Relaxed crystal structures

TmAuSi (P-6m2), relaxed in r2SCAN:
{"group": "P-6m2", "cell": {"a": 4.285, "c": 7.276}, "sites": [["Tm", "1a", 0, 0, 0], ["Tm", "1b", 0, 0, 0.5], ["Au", "2h", "1/3", "2/3", 0.2195], ["Si", "2i", "2/3", "1/3", 0.2817]]}

LaAlSi (P4/nmm), relaxed in r2SCAN:
{"group": "P4/nmm", "origin": 2, "cell": {"a": 4.243, "c": 7.411}, "sites": [["La", "2c", 0.25, 0.25, 0.6591], ["Al", "2a", 0.75, 0.25, 0], ["Si", "2c", 0.25, 0.25, 0.2039]]}

LaScSi (P4/nmm), relaxed in r2SCAN:
{"group": "P4/nmm", "origin": 2, "cell": {"a": 4.382, "c": 7.985}, "sites": [["La", "2c", 0.25, 0.25, 0.6421], ["Sc", "2a", 0.75, 0.25, 0], ["Si", "2c", 0.25, 0.25, 0.2276]]}

LaOsSi (P4/nmm), relaxed in r2SCAN:
{"group": "P4/nmm", "origin": 2, "cell": {"a": 4.253, "c": 7.201}, "sites": [["La", "2c", 0.25, 0.25, 0.6851], ["Os", "2a", 0.75, 0.25, 0], ["Si", "2c", 0.25, 0.25, 0.1645]]}

LaReSi (P4/nmm), relaxed in r2SCAN:
{"group": "P4/nmm", "origin": 2, "cell": {"a": 4.351, "c": 7.03}, "sites": [["La", "2c", 0.25, 0.25, 0.6891], ["Re", "2a", 0.75, 0.25, 0], ["Si", "2c", 0.25, 0.25, 0.1671]]}

AcOsSi (P4/nmm), relaxed in r2SCAN:
{"group": "P4/nmm", "origin": 2, "cell": {"a": 4.291, "c": 7.703}, "sites": [["Ac", "2c", 0.25, 0.25, 0.6897], ["Os", "2a", 0.75, 0.25, 0], ["Si", "2c", 0.25, 0.25, 0.1484]]}

YOsSi (P4/nmm), relaxed in r2SCAN:
{"group": "P4/nmm", "origin": 2, "cell": {"a": 4.202, "c": 6.586}, "sites": [["Y", "2c", 0.25, 0.25, 0.6793], ["Os", "2a", 0.75, 0.25, 0], ["Si", "2c", 0.25, 0.25, 0.187]]}

LaIrSi (P4/nmm), relaxed in r2SCAN:
{"group": "P4/nmm", "origin": 2, "cell": {"a": 4.091, "c": 7.905}, "sites": [["La", "2c", 0.25, 0.25, 0.6891], ["Ir", "2a", 0.75, 0.25, 0], ["Si", "2c", 0.25, 0.25, 0.1668]]}
